Relaxed surfaces of TiV3C2As2 (P3m1)

Miller indices refer to the conventional cell with roughly a = 3.1 Å, c = 11.6 Å. A slab's termination, or an adsorbate's site, needn't be the most stable one. Unless it was free, the lattice is the bulk crystal's, which may come from another functional.

A (0001) slab (4 As, 4 C, 2 Ti and 6 V atoms), relaxed in RPBE with the first 6 atoms held:
16
Lattice="3.1528 0 0 0 5.4608 0 0 0 26.2959" pbc="T T F"
Ti 0 0 11.329
Ti 1.576 2.73 11.329
As 0 1.82 13.279
As 1.576 4.551 13.279
V 0 0 15.059
V 1.576 2.73 15.059
As 0 0.146 7.3
V 1.576 4.608 9.147
V 0 1.742 9.204
C 0 3.646 10.139
C 1.576 0.9 10.181
C 1.576 0.918 16.144
C 0 3.633 16.121
V 0 1.898 17.148
V 1.576 4.479 17.077
As 1.576 2.868 18.988

A (0001) slab with O added as an adsorbate (8 As, 8 C, 1 O, 4 Ti and 12 V atoms), relaxed in RPBE with the first 22 atoms held:
33
Lattice="3.1528 5.4608 0 -3.1528 5.4608 0 0 0 26.2959" pbc="T T F"
As -1.576 2.868 6.058
As 1.576 2.868 6.058
V 0 1.898 7.898
V 0 7.359 7.898
V -1.576 4.479 7.969
V 1.576 4.479 7.969
C 0 3.633 8.925
C -1.576 6.379 8.902
C 1.576 6.379 8.902
C 0 9.094 8.925
V 0 0 9.987
V -1.576 2.73 9.987
V 1.576 2.73 9.987
V 0 5.461 9.987
As 0 1.82 11.767
As -1.576 4.551 11.767
As 1.576 4.551 11.767
As 0 7.281 11.767
Ti 0 0 13.717
Ti -1.576 2.73 13.717
Ti 1.576 2.73 13.717
Ti 0 5.461 13.717
C -0.021 3.655 14.85
C -1.573 6.346 14.849
C 1.571 6.368 14.825
C 0.016 9.11 14.9
V -1.524 4.582 15.846
V 0.115 1.887 15.878
V 1.531 4.406 15.945
V -0.144 7.309 15.944
O 1.547 2.715 16.986
As -0.202 5.35 17.804
As 1.854 6.501 17.869

A (0001) slab with O added as an adsorbate (8 As, 8 C, 1 O, 4 Ti and 12 V atoms), relaxed in RPBE with the first 22 atoms held:
33
Lattice="3.1528 5.4608 0 -3.1528 5.4608 0 0 0 26.2959" pbc="T T F"
As 0 0.146 6.05
As 0 5.607 6.05
V -1.576 4.608 7.897
V 1.576 4.608 7.897
V 0 1.742 7.954
V 0 7.203 7.954
C 0 3.646 8.889
C -1.576 6.361 8.931
C 1.576 6.361 8.931
C 0 9.107 8.889
Ti 0 0 10.079
Ti -1.576 2.73 10.079
Ti 1.576 2.73 10.079
Ti 0 5.461 10.079
As 0 1.82 12.029
As -1.576 4.551 12.029
As 1.576 4.551 12.029
As 0 7.281 12.029
V 0 0 13.809
V -1.576 2.73 13.809
V 1.576 2.73 13.809
V 0 5.461 13.809
C -1.562 6.382 14.846
C 1.562 6.383 14.846
C 0 9.081 14.822
C 0 3.639 14.902
V 0 7.352 15.832
V -1.742 4.556 15.889
V 1.742 4.556 15.891
V -0.001 1.636 15.959
O 0 10.886 16.969
As -1.341 8.208 17.798
As 1.345 8.213 17.796

A (0001) slab (8 As, 8 C, 4 Ti and 12 V atoms), relaxed in RPBE with the first 22 atoms held:
32
Lattice="3.1528 5.4608 0 -3.1528 5.4608 0 0 0 26.2959" pbc="T T F"
As -1.576 2.868 6.058
As 1.576 2.868 6.058
V 0 1.898 7.898
V 0 7.359 7.898
V -1.576 4.479 7.969
V 1.576 4.479 7.969
C 0 3.633 8.925
C -1.576 6.379 8.902
C 1.576 6.379 8.902
C 0 9.094 8.925
V 0 0 9.987
V -1.576 2.73 9.987
V 1.576 2.73 9.987
V 0 5.461 9.987
As 0 1.82 11.767
As -1.576 4.551 11.767
As 1.576 4.551 11.767
As 0 7.281 11.767
Ti 0 0 13.717
Ti -1.576 2.73 13.717
Ti 1.576 2.73 13.717
Ti 0 5.461 13.717
C 1.576 6.361 14.817
C -0.008 3.644 14.883
C -1.567 6.367 14.874
C -0.013 9.097 14.963
V -0.038 1.79 15.812
V -1.525 4.585 15.85
V 1.539 4.621 15.865
V 0.053 7.199 15.865
As -0.286 5.526 17.837
As 2.025 6.279 17.845
